Relaxed point defects in BeNi2B3 (Cmcm)

Each is one defect in a periodic cell, named by the atoms that it adds and removes. Nearby atoms may have rearranged, and its site needn't be the most stable one. Unless it was free, the lattice is the bulk crystal's, which may come from another functional.

One interstitial H atom (B30Be10HNi20), relaxed in r2SCAN with the lattice free:
61
Lattice="-0.0046 -7.3467 -2.9572 -4.3134 3.6688 -5.9101 4.3189 3.6746 -5.9106" pbc="T T T"
Be 0.043 -1.028 -12.58
H -0.695 1.306 -12.567
B 0.022 4.125 -12.558
B -1.468 -0.419 -11.075
B 1.505 -0.401 -11.086
B 0.03 3.139 -11.108
Be 0.135 1.021 -10.971
B -0.006 -3.173 -9.631
Ni -2.962 -1.156 -9.636
Ni 3.009 -1.171 -9.584
Be 0.011 -1.006 -9.621
B -1.448 0.415 -9.619
B 1.505 0.403 -9.597
Ni -1.302 2.505 -9.634
Ni 1.355 2.52 -9.592
B 0.024 4.168 -9.625
Be -4.185 -2.661 -8.266
Ni 1.267 -2.505 -8.16
Ni -1.291 4.836 -8.162
B -2.814 -4.078 -8.133
B 2.846 -4.091 -8.144
Ni -1.28 -2.497 -8.142
B -1.436 -0.382 -8.135
B 1.448 -0.375 -8.121
Be 0.018 1.035 -8.132
Ni -3.003 1.167 -8.122
Ni 3.041 1.186 -8.112
B 0.015 3.165 -8.145
B -2.826 3.256 -8.138
B 2.87 3.281 -8.129
Ni 1.321 4.85 -8.133
Ni 1.281 -4.858 -6.652
Ni -1.324 -4.836 -6.652
B 2.849 -3.329 -6.655
B -2.837 -3.239 -6.655
Ni -2.885 -1.149 -6.651
Be -0.008 -1.025 -6.661
B -1.437 0.423 -6.655
Ni -1.313 2.512 -6.669
Ni 1.345 2.539 -6.651
B -2.809 4.067 -6.668
B -0.005 -3.176 -6.648
Ni 2.797 -1.006 -6.641
B 1.4 0.467 -6.647
B 2.872 4.088 -6.641
B -0.006 -4.194 -5.164
B -1.437 -0.385 -5.173
B 1.425 -0.375 -5.174
Be -0.007 1.037 -5.198
Ni -2.998 1.178 -5.18
Ni 3.02 1.17 -5.168
B -0.001 3.163 -5.182
Ni -1.276 -2.499 -5.146
Ni 1.266 -2.508 -5.136
B 0.006 -3.189 -3.666
Be 0.01 -1.012 -3.666
B -1.441 0.413 -3.694
B 1.466 0.408 -3.695
B 0.016 -4.214 -2.187
Be 0.029 1.012 -2.183
Be 0.019 -1.018 -0.741
